Relaxed structures: I4/mcm Mo5Ge3(110) on R-3c GaF3(10-14)

2 cells of Mo5Ge3(110) on 2 of GaF3(10-14), with [001] along [1-210]; the film is strained by +2.1% and −2.5% in the plane and +0.2% along its normal. The learned potential PET-MAD placed the film on the substrate, for up to three pairs of terminations. DFT then relaxed up to 6 Å on each side of the interface, with the rest of the substrate held and the rest of the film rigid, and the same atoms of each slab alone.

The interface (84 F, 28 Ga, 24 Ge and 40 Mo atoms), relaxed in r2SCAN+rVV10:
176
Lattice="4.8291 0 0 0 14.2005 0 0 0 46.08" pbc="T T F"
F 3.912 1.962 6.993
F 0.884 5.488 6.958
F 3.912 9.062 6.993
F 0.884 12.588 6.958
Ga 4.777 1.603 8.447
Ga 0.054 5.149 8.437
Ga 4.777 8.704 8.447
Ga 0.054 12.249 8.437
F 0.667 3.361 8.544
F 4.177 6.912 8.543
F 0.667 10.461 8.544
F 4.177 14.012 8.543
F 1.535 1.047 9.283
F 3.299 4.604 9.283
F 1.535 8.147 9.283
F 3.299 11.704 9.283
F 3.895 1.953 10.066
F 0.94 5.499 10.054
F 3.895 9.053 10.066
F 0.94 12.599 10.054
Ga 2.387 1.333 10.98
F 1.767 3.12 11.004
Ga 2.441 4.882 10.98
F 3.059 6.669 11.006
Ga 2.387 8.433 10.98
F 1.767 10.22 11.004
Ga 2.441 11.982 10.98
F 3.059 13.769 11.006
F 0.863 0.761 11.91
F 3.971 4.313 11.904
F 0.863 7.862 11.91
F 3.971 11.413 11.904
F 3.293 1.643 12.623
F 1.536 5.193 12.623
F 3.293 8.743 12.623
F 1.536 12.293 12.623
Ga 0 1.063 13.565
F 0.657 2.838 13.565
Ga 0 4.613 13.565
F 4.172 6.388 13.565
Ga 0 8.163 13.565
F 0.657 9.938 13.565
Ga 0 11.713 13.565
F 4.172 13.488 13.565
F 1.536 0.483 14.507
F 3.293 4.033 14.507
F 1.536 7.583 14.507
F 3.293 11.133 14.507
F 3.951 1.377 15.212
F 0.879 4.927 15.212
F 3.95 8.477 15.212
F 0.879 12.027 15.212
Ga 2.415 0.797 16.154
F 1.757 2.572 16.154
Ga 2.415 4.347 16.154
F 3.072 6.122 16.154
Ga 2.415 7.897 16.154
F 1.757 9.672 16.154
Ga 2.415 11.447 16.154
F 3.072 13.222 16.154
F 0.879 0.217 17.096
F 3.951 3.767 17.096
F 0.879 7.317 17.096
F 3.95 10.867 17.096
F 3.293 1.111 17.801
F 1.536 4.661 17.801
F 3.293 8.211 17.801
F 1.536 11.762 17.801
Ga 0 0.531 18.743
F 0.657 2.306 18.743
Ga 0 4.081 18.743
F 4.172 5.856 18.743
Ga 0 7.632 18.743
F 0.657 9.407 18.743
Ga 0 11.182 18.743
F 4.172 12.957 18.743
F 1.553 7.045 19.611
F 3.339 3.476 19.716
F 3.303 10.663 19.744
F 1.505 14.185 19.758
F 3.943 0.83 20.387
F 0.923 4.358 20.37
F 3.956 7.974 20.365
F 0.849 11.524 20.392
F 3.096 5.624 21.225
Ga 2.395 7.39 21.247
F 1.721 9.165 21.233
Ga 2.489 3.839 21.342
Ga 2.427 0.301 21.382
F 1.794 2.079 21.395
Ga 2.325 10.943 21.371
F 3.01 12.705 21.426
F 0.85 6.769 22.114
F 3.971 3.263 22.427
F 3.799 10.389 22.385
F 0.96 13.944 22.458
F 1.593 4.258 22.923
F 3.244 7.768 22.872
F 3.401 0.669 22.953
F 1.364 11.217 23.021
F 4.036 5.438 23.679
Ga 4.785 7.122 23.742
F 0.726 8.804 23.712
Ga 0.024 0.141 24.041
Ga 0.145 3.761 23.994
Ga 4.695 10.519 24.032
F 0.847 1.852 24.086
F 4.098 12.6 24.206
F 1.382 6.432 24.748
F 1.329 13.872 25.298
F 3.867 7.524 25.381
F 3.747 0.611 25.482
Ge 3.66 3.894 26.227
Ge 1.443 10.663 26.271
Mo 1.285 2.787 26.382
Mo 1.335 5.158 26.429
Mo 3.792 11.889 26.37
Mo 3.818 9.492 26.475
Mo 3.709 1.487 27.446
Mo 3.742 6.233 27.436
Mo 1.38 13.114 27.386
Mo 1.394 8.371 27.587
Ge 1.315 1.313 28.571
Ge 3.78 13.289 28.585
Mo 0.101 3.761 28.7
Mo 2.525 3.761 28.721
Mo 0.164 10.86 28.711
Mo 2.582 10.859 28.729
Ge 1.329 6.122 28.785
Ge 3.789 8.45 28.81
Mo 3.74 1.291 30.016
Mo 1.357 13.322 30.009
Mo 3.748 6.195 30.084
Mo 1.363 8.419 30.079
Mo 1.328 2.356 31.07
Ge 3.749 3.742 31.064
Ge 1.352 10.882 31.074
Mo 3.768 12.266 31.085
Mo 1.332 5.115 31.161
Mo 3.77 9.521 31.165
Ge 0.135 0.213 32.197
Ge 2.55 0.212 32.198
Ge 0.135 7.312 32.198
Ge 2.549 7.313 32.197
Mo 3.756 2.391 33.264
Ge 1.343 3.763 33.325
Mo 3.757 5.135 33.261
Mo 1.342 9.491 33.264
Ge 3.757 10.863 33.325
Mo 1.343 12.235 33.261
Mo 1.34 1.317 34.304
Mo 1.342 6.207 34.306
Mo 3.755 8.417 34.304
Mo 3.757 13.307 34.306
Ge 3.753 1.337 35.656
Mo 0.141 3.761 35.676
Mo 2.54 3.764 35.675
Ge 3.758 6.19 35.656
Ge 1.338 8.438 35.656
Mo 0.126 10.864 35.675
Mo 2.556 10.861 35.676
Ge 1.343 13.29 35.656
Mo 1.34 1.364 37.024
Mo 1.344 6.161 37.019
Mo 3.754 8.464 37.024
Mo 3.759 13.261 37.019
Mo 3.758 2.37 37.995
Mo 3.759 5.156 37.995
Mo 1.343 9.47 37.995
Mo 1.344 12.256 37.995
Ge 1.347 3.761 38.156
Ge 3.761 10.861 38.156
Ge 0.131 0.214 39.109
Ge 2.545 0.213 39.112
Ge 0.131 7.313 39.112
Ge 2.545 7.314 39.109

The strained slab of I4/mcm Mo5Ge3(110) alone (24 Ge and 40 Mo atoms), relaxed in r2SCAN+rVV10:
64
Lattice="4.8291 0 0 0 14.2005 0 0 0 25.92" pbc="T T F"
Ge 3.737 3.762 6.361
Ge 1.322 10.865 6.361
Mo 1.322 2.54 6.794
Mo 1.322 4.985 6.794
Mo 3.737 9.643 6.794
Mo 3.737 12.089 6.794
Mo 3.737 1.37 7.742
Mo 3.737 6.154 7.742
Mo 1.322 8.473 7.742
Mo 1.322 13.257 7.742
Ge 1.322 1.334 9.005
Mo 0.107 3.763 9.002
Mo 2.538 3.763 9.002
Ge 1.322 6.194 9.003
Ge 3.737 8.434 9.003
Mo 0.124 10.864 9.002
Mo 2.522 10.864 9.002
Ge 3.737 13.293 9.005
Mo 3.737 1.314 10.334
Mo 3.737 6.213 10.334
Mo 1.322 8.414 10.333
Mo 1.322 13.313 10.334
Mo 1.322 2.38 11.4
Ge 3.737 3.763 11.365
Mo 1.323 5.147 11.399
Mo 3.737 9.48 11.399
Ge 1.322 10.863 11.365
Mo 3.737 12.247 11.4
Ge 0.115 0.213 12.483
Ge 2.53 0.213 12.484
Ge 0.116 7.313 12.484
Ge 2.529 7.314 12.483
Mo 3.736 2.391 13.55
Mo 3.737 5.136 13.548
Mo 1.322 9.492 13.55
Mo 1.323 12.236 13.548
Ge 1.323 3.763 13.611
Ge 3.737 10.864 13.611
Mo 1.32 1.318 14.59
Mo 1.322 6.207 14.593
Mo 3.735 8.418 14.59
Mo 3.737 13.308 14.593
Ge 3.733 1.338 15.942
Ge 3.738 6.191 15.942
Ge 1.318 8.438 15.942
Ge 1.323 13.291 15.942
Mo 0.121 3.761 15.962
Mo 2.52 3.764 15.961
Mo 0.106 10.865 15.961
Mo 2.536 10.862 15.962
Mo 1.32 1.365 17.31
Mo 1.324 6.162 17.305
Mo 3.734 8.465 17.31
Mo 3.739 13.262 17.305
Mo 3.738 2.371 18.281
Mo 3.739 5.157 18.281
Mo 1.324 9.471 18.281
Mo 1.324 12.257 18.281
Ge 1.327 3.762 18.442
Ge 3.741 10.862 18.442
Ge 0.111 0.215 19.395
Ge 2.525 0.214 19.398
Ge 0.111 7.314 19.398
Ge 2.526 7.315 19.395

The interface (84 F, 28 Ga, 24 Ge and 40 Mo atoms), relaxed in r2SCAN+rVV10:
176
Lattice="4.8291 0 0 0 14.2005 0 0 0 46.08" pbc="T T F"
F 3.912 1.962 6.629
F 0.884 5.488 6.595
F 3.912 9.062 6.629
F 0.884 12.588 6.595
Ga 4.777 1.603 8.083
Ga 0.054 5.149 8.073
Ga 4.777 8.704 8.083
Ga 0.054 12.249 8.073
F 0.667 3.361 8.181
F 4.177 6.912 8.179
F 0.667 10.461 8.181
F 4.177 14.012 8.179
F 1.535 1.047 8.919
F 3.299 4.604 8.92
F 1.535 8.147 8.919
F 3.299 11.704 8.92
F 3.895 1.953 9.702
F 0.94 5.499 9.69
F 3.895 9.053 9.702
F 0.94 12.599 9.69
Ga 2.387 1.333 10.617
F 1.767 3.12 10.64
Ga 2.441 4.882 10.617
F 3.059 6.669 10.643
Ga 2.387 8.433 10.617
F 1.767 10.22 10.64
Ga 2.441 11.982 10.617
F 3.059 13.769 10.643
F 0.863 0.761 11.546
F 3.971 4.313 11.541
F 0.863 7.862 11.546
F 3.971 11.413 11.541
F 3.293 1.643 12.26
F 1.536 5.193 12.26
F 3.293 8.743 12.26
F 1.536 12.293 12.26
Ga 0 1.063 13.202
F 0.657 2.838 13.202
Ga 0 4.613 13.202
F 4.172 6.388 13.202
Ga 0 8.163 13.202
F 0.657 9.938 13.202
Ga 0 11.713 13.202
F 4.172 13.488 13.202
F 1.536 0.483 14.144
F 3.293 4.033 14.144
F 1.536 7.583 14.144
F 3.293 11.133 14.144
F 3.951 1.377 14.849
F 0.879 4.927 14.849
F 3.95 8.477 14.849
F 0.879 12.027 14.849
Ga 2.415 0.797 15.791
F 1.757 2.572 15.791
Ga 2.415 4.347 15.791
F 3.072 6.122 15.791
Ga 2.415 7.897 15.791
F 1.757 9.672 15.791
Ga 2.415 11.447 15.791
F 3.072 13.222 15.791
F 0.879 0.217 16.733
F 3.951 3.767 16.733
F 0.879 7.317 16.733
F 3.95 10.867 16.733
F 3.293 1.111 17.438
F 1.536 4.661 17.438
F 3.293 8.211 17.438
F 1.536 11.762 17.438
Ga 0 0.531 18.38
F 0.657 2.306 18.38
Ga 0 4.081 18.38
F 4.172 5.856 18.38
Ga 0 7.632 18.38
F 0.657 9.407 18.38
Ga 0 11.182 18.38
F 4.172 12.957 18.38
F 1.568 7.067 19.247
F 1.53 14.169 19.329
F 3.294 3.532 19.38
F 3.366 10.595 19.4
F 3.96 0.866 20.016
F 0.836 4.385 20.044
F 4.001 7.931 20.036
F 0.94 11.486 19.991
F 2.999 5.606 20.898
Ga 2.414 7.399 20.877
F 1.79 9.167 20.867
F 3.122 12.698 20.933
Ga 2.45 0.263 20.955
F 1.747 2.028 20.99
Ga 2.329 3.83 21.02
Ga 2.455 10.942 21.025
F 0.905 6.731 21.772
F 0.891 13.897 21.871
F 3.795 3.26 22.015
F 3.878 10.418 22.191
F 3.293 0.463 22.613
F 3.209 7.862 22.551
F 1.485 11.327 22.565
F 1.379 4.092 22.707
F 3.933 5.566 23.224
Ga 4.768 7.223 23.264
F 0.846 8.823 23.296
Ga 0.091 14.16 23.513
F 0.218 1.776 23.745
Ga 4.585 3.702 23.672
Ga 0.149 10.641 23.773
F 4.118 12.524 23.776
F 1.545 13.776 24.611
F 2.321 2.09 24.926
F 0.595 6.663 24.857
F 3.884 9.387 24.85
Ge 3.823 4.183 25.943
Ge 1.194 11.226 25.926
Ge 4.657 0.623 26.768
Ge 2.359 7.751 26.83
Mo 2.311 2.102 26.853
Mo 0.001 6.371 26.946
Mo 4.657 9.213 26.925
Mo 2.232 13.447 26.851
Mo 2.301 5.293 27.826
Mo 0.049 3.018 27.925
Mo 2.437 10.178 27.892
Mo 4.628 12.396 27.868
Mo 1.129 0.642 29.2
Mo 3.542 0.63 29.216
Ge 4.764 5.314 29.248
Mo 1.159 7.733 29.241
Mo 3.577 7.739 29.235
Ge 2.294 12.443 29.227
Ge 2.398 3.048 29.256
Ge 4.804 10.141 29.262
Mo 4.737 12.389 30.548
Mo 4.793 3.096 30.6
Mo 2.343 5.292 30.552
Mo 2.374 10.205 30.571
Ge 4.764 0.64 31.58
Mo 2.348 2.013 31.643
Mo 4.765 6.366 31.643
Ge 2.35 7.74 31.58
Mo 4.762 9.114 31.643
Mo 2.35 13.466 31.643
Ge 1.143 4.19 32.71
Ge 3.556 4.19 32.708
Ge 1.142 11.29 32.708
Ge 3.557 11.29 32.71
Ge 2.35 0.64 33.837
Mo 4.764 2.013 33.773
Mo 2.349 6.368 33.775
Ge 4.764 7.74 33.837
Mo 2.35 9.113 33.773
Mo 4.763 13.469 33.775
Mo 2.355 3.087 34.826
Mo 4.755 5.293 34.823
Mo 4.77 10.187 34.826
Mo 2.341 12.393 34.823
Mo 1.151 0.644 36.201
Mo 3.545 0.633 36.202
Ge 4.796 3.068 36.151
Ge 2.311 5.315 36.152
Mo 1.13 7.733 36.202
Mo 3.565 7.745 36.201
Ge 2.382 10.168 36.151
Ge 4.725 12.415 36.152
Mo 2.439 3.051 37.526
Mo 4.67 5.329 37.537
Mo 0.025 10.151 37.526
Mo 2.256 12.429 37.537
Mo 4.802 2.047 38.456
Mo 2.327 6.341 38.457
Mo 2.388 9.148 38.456
Mo 4.741 13.441 38.457
Ge 2.358 0.64 38.71
Ge 4.772 7.741 38.71
Ge 1.145 4.193 39.475
Ge 3.559 11.293 39.475

The strained slab of I4/mcm Mo5Ge3(110) alone (24 Ge and 40 Mo atoms), relaxed in r2SCAN+rVV10:
64
Lattice="4.8291 0 0 0 14.2005 0 0 0 26.88" pbc="T T F"
Ge 3.486 4.176 6.678
Ge 1.071 11.276 6.678
Ge 4.694 0.626 7.419
Ge 2.279 7.726 7.419
Mo 2.313 2.027 7.702
Mo 4.659 6.324 7.701
Mo 4.728 9.127 7.702
Mo 2.245 13.424 7.701
Mo 4.809 3.08 8.628
Mo 2.163 5.271 8.628
Mo 2.395 10.181 8.628
Mo 4.577 12.371 8.628
Mo 1.057 0.615 9.94
Mo 3.5 0.637 9.94
Mo 1.085 7.737 9.94
Mo 3.471 7.715 9.94
Ge 2.319 3.032 9.998
Ge 4.653 5.32 9.997
Ge 4.734 10.132 9.998
Ge 2.238 12.42 9.997
Mo 4.717 3.07 11.292
Mo 2.255 5.282 11.293
Mo 2.303 10.17 11.292
Mo 4.669 12.383 11.293
Ge 4.694 0.625 12.31
Ge 2.279 7.726 12.31
Mo 2.277 1.998 12.373
Mo 4.694 6.351 12.373
Mo 4.691 9.099 12.373
Mo 2.28 13.452 12.373
Ge 1.072 4.175 13.44
Ge 3.486 4.176 13.439
Ge 1.071 11.276 13.439
Ge 3.486 11.275 13.44
Mo 4.694 1.998 14.504
Mo 2.278 6.354 14.506
Mo 2.279 9.098 14.504
Mo 4.693 13.454 14.506
Ge 2.279 0.625 14.567
Ge 4.694 7.726 14.567
Mo 2.285 3.072 15.556
Mo 4.685 5.279 15.553
Mo 4.699 10.172 15.556
Mo 2.27 12.379 15.553
Mo 1.08 0.63 16.932
Mo 3.474 0.618 16.933
Ge 4.726 3.053 16.881
Ge 2.24 5.3 16.883
Mo 1.06 7.718 16.933
Mo 3.495 7.73 16.932
Ge 2.311 10.153 16.881
Ge 4.655 12.4 16.883
Mo 2.369 3.036 18.257
Mo 4.599 5.314 18.267
Mo 4.783 10.136 18.257
Mo 2.185 12.414 18.267
Mo 4.731 2.033 19.187
Mo 2.256 6.326 19.187
Mo 2.317 9.133 19.187
Mo 4.671 13.427 19.187
Ge 2.287 0.626 19.44
Ge 4.702 7.726 19.44
Ge 1.074 4.178 20.205
Ge 3.489 11.278 20.205

The interface (84 F, 28 Ga, 24 Ge and 40 Mo atoms), relaxed in r2SCAN+rVV10:
176
Lattice="4.8291 0 0 0 14.2005 0 0 0 46.08" pbc="T T F"
F 3.912 1.962 6.918
F 0.884 5.488 6.883
F 3.912 9.062 6.918
F 0.884 12.588 6.883
Ga 4.777 1.603 8.371
Ga 0.054 5.149 8.362
Ga 4.777 8.704 8.371
Ga 0.054 12.249 8.362
F 0.667 3.361 8.469
F 4.177 6.912 8.468
F 0.667 10.461 8.469
F 4.177 14.012 8.468
F 1.535 1.047 9.208
F 3.299 4.604 9.209
F 1.535 8.147 9.208
F 3.299 11.704 9.209
F 3.895 1.953 9.991
F 0.94 5.499 9.979
F 3.895 9.053 9.991
F 0.94 12.599 9.979
Ga 2.387 1.333 10.905
F 1.767 3.12 10.929
Ga 2.441 4.882 10.905
F 3.059 6.669 10.931
Ga 2.387 8.433 10.905
F 1.767 10.22 10.929
Ga 2.441 11.982 10.905
F 3.059 13.769 10.931
F 0.863 0.761 11.835
F 3.971 4.313 11.829
F 0.863 7.862 11.835
F 3.971 11.413 11.829
F 3.293 1.643 12.548
F 1.536 5.193 12.548
F 3.293 8.743 12.548
F 1.536 12.293 12.548
Ga 0 1.063 13.49
F 0.657 2.838 13.49
Ga 0 4.613 13.49
F 4.172 6.388 13.49
Ga 0 8.163 13.49
F 0.657 9.938 13.49
Ga 0 11.713 13.49
F 4.172 13.488 13.49
F 1.536 0.483 14.432
F 3.293 4.033 14.432
F 1.536 7.583 14.432
F 3.293 11.133 14.432
F 3.951 1.377 15.137
F 0.879 4.927 15.137
F 3.95 8.477 15.137
F 0.879 12.027 15.137
Ga 2.415 0.797 16.079
F 1.757 2.572 16.079
Ga 2.415 4.347 16.079
F 3.072 6.122 16.079
Ga 2.415 7.897 16.079
F 1.757 9.672 16.079
Ga 2.415 11.447 16.079
F 3.072 13.222 16.079
F 0.879 0.217 17.021
F 3.951 3.767 17.021
F 0.879 7.317 17.021
F 3.95 10.867 17.021
F 3.293 1.111 17.726
F 1.536 4.661 17.726
F 3.293 8.211 17.726
F 1.536 11.762 17.726
Ga 0 0.531 18.668
F 0.657 2.306 18.668
Ga 0 4.081 18.668
F 4.172 5.856 18.668
Ga 0 7.632 18.668
F 0.657 9.407 18.668
Ga 0 11.182 18.668
F 4.172 12.957 18.668
F 3.298 3.485 19.567
F 1.52 7.053 19.628
F 3.275 10.642 19.607
F 1.521 14.18 19.631
F 3.913 0.838 20.296
F 0.883 4.388 20.321
F 3.906 7.953 20.279
F 0.845 11.501 20.323
Ga 2.471 3.84 21.19
F 3.092 5.608 21.2
F 1.724 9.152 21.236
Ga 2.365 10.923 21.246
Ga 2.394 0.275 21.286
F 1.796 2.088 21.268
Ga 2.409 7.385 21.277
F 3.021 12.685 21.287
F 3.902 10.301 22.148
F 4.006 3.232 22.158
F 0.896 6.819 22.239
F 0.833 13.948 22.193
F 3.321 0.613 22.882
F 1.737 4.198 22.893
F 3.386 7.705 22.857
F 1.501 11.185 22.933
Ga 0.191 3.617 23.675
F 0.667 1.85 23.772
F 4.2 5.253 23.775
Ga 4.735 10.578 23.77
Ga 0.038 7.115 23.941
F 0.774 8.951 23.886
F 4.196 12.341 23.87
Ga 4.825 14.178 23.909
F 1.807 6.559 24.622
F 1.712 13.623 24.581
F 3.495 10.089 25.028
F 0.665 3.754 25.465
Ge 4.287 0.233 26.313
Ge 4.322 7.265 26.341
Ge 1.905 0.119 26.511
Ge 1.931 7.193 26.522
Ge 0.758 10.854 27.229
Ge 3.108 3.686 27.322
Mo 0.715 2.351 27.443
Mo 3.146 9.51 27.362
Mo 0.692 4.992 27.488
Mo 3.162 12.166 27.485
Mo 3.175 6.056 28.448
Mo 0.695 8.466 28.405
Mo 0.665 13.2 28.433
Mo 3.168 1.336 28.486
Mo 1.927 10.813 29.733
Mo 4.356 10.806 29.728
Ge 0.737 1.304 29.8
Mo 1.919 3.715 29.775
Mo 4.333 3.715 29.766
Ge 0.74 6.134 29.796
Ge 3.124 8.416 29.753
Ge 3.106 13.215 29.803
Mo 3.139 1.25 31.122
Mo 3.145 6.18 31.116
Mo 0.717 8.36 31.091
Mo 0.702 13.268 31.117
Ge 3.134 3.709 32.117
Ge 0.719 10.809 32.117
Mo 0.72 2.335 32.181
Mo 0.717 5.082 32.18
Mo 3.135 9.435 32.181
Mo 3.132 12.182 32.18
Ge 1.927 0.158 33.247
Ge 4.34 0.159 33.246
Ge 1.926 7.259 33.246
Ge 4.341 7.259 33.247
Mo 3.133 2.342 34.322
Mo 3.134 5.075 34.32
Mo 0.719 9.443 34.322
Mo 0.719 12.175 34.32
Ge 0.718 3.709 34.356
Ge 3.133 10.81 34.356
Mo 0.716 1.277 35.367
Mo 0.72 6.14 35.369
Mo 3.13 8.378 35.367
Mo 3.134 13.241 35.369
Ge 3.128 1.255 36.707
Mo 1.919 3.71 36.728
Mo 4.345 3.707 36.727
Ge 3.134 6.165 36.708
Ge 0.714 8.355 36.707
Mo 1.93 10.807 36.727
Mo 4.333 10.81 36.728
Ge 0.719 13.266 36.708
Mo 0.718 1.368 38.02
Mo 0.721 6.052 38.016
Mo 3.132 8.469 38.02
Mo 3.136 13.152 38.016
Mo 3.135 2.472 38.903
Mo 3.138 4.943 38.901
Mo 0.721 9.572 38.903
Mo 0.724 12.043 38.901
Ge 0.725 3.708 39.205
Ge 3.14 10.808 39.205

The strained slab of I4/mcm Mo5Ge3(110) alone (24 Ge and 40 Mo atoms), relaxed in r2SCAN+rVV10:
64
Lattice="4.8291 0 0 0 14.2005 0 0 0 25.92" pbc="T T F"
Ge 1.978 0.178 6.558
Ge 4.393 0.178 6.558
Ge 1.978 7.278 6.559
Ge 4.393 7.278 6.558
Ge 3.187 3.728 7.419
Ge 0.772 10.828 7.419
Mo 0.772 2.393 7.656
Mo 0.772 5.062 7.656
Mo 3.187 9.494 7.656
Mo 3.187 12.163 7.656
Mo 3.187 1.322 8.652
Mo 3.187 6.134 8.652
Mo 0.772 8.422 8.652
Mo 0.772 13.234 8.652
Mo 1.99 3.727 9.943
Mo 4.383 3.728 9.944
Mo 1.968 10.829 9.944
Mo 4.405 10.827 9.943
Ge 0.772 1.324 9.979
Ge 0.772 6.131 9.979
Ge 3.186 8.425 9.979
Ge 3.186 13.232 9.979
Mo 3.187 1.27 11.307
Mo 3.186 6.186 11.307
Mo 0.772 8.37 11.307
Mo 0.772 13.286 11.307
Ge 3.187 3.728 12.311
Ge 0.772 10.828 12.311
Mo 0.773 2.354 12.374
Mo 0.77 5.101 12.374
Mo 3.188 9.454 12.374
Mo 3.185 12.201 12.374
Ge 1.98 0.177 13.441
Ge 4.393 0.178 13.44
Ge 1.979 7.278 13.44
Ge 4.394 7.278 13.441
Mo 3.186 2.361 14.516
Mo 3.187 5.094 14.514
Mo 0.772 9.462 14.516
Mo 0.772 12.194 14.514
Ge 0.771 3.728 14.55
Ge 3.186 10.829 14.55
Mo 0.769 1.296 15.561
Mo 0.773 6.159 15.563
Mo 3.183 8.396 15.561
Mo 3.187 13.259 15.563
Ge 3.181 1.274 16.901
Mo 1.972 3.729 16.922
Mo 4.398 3.726 16.922
Ge 3.187 6.184 16.902
Ge 0.767 8.374 16.901
Mo 1.983 10.826 16.922
Mo 4.386 10.829 16.922
Ge 0.772 13.285 16.902
Mo 0.771 1.387 18.214
Mo 0.774 6.071 18.21
Mo 3.186 8.487 18.214
Mo 3.189 13.171 18.21
Mo 3.189 2.491 19.097
Mo 3.191 4.962 19.095
Mo 0.774 9.591 19.097
Mo 0.777 12.062 19.095
Ge 0.778 3.727 19.399
Ge 3.193 10.827 19.399
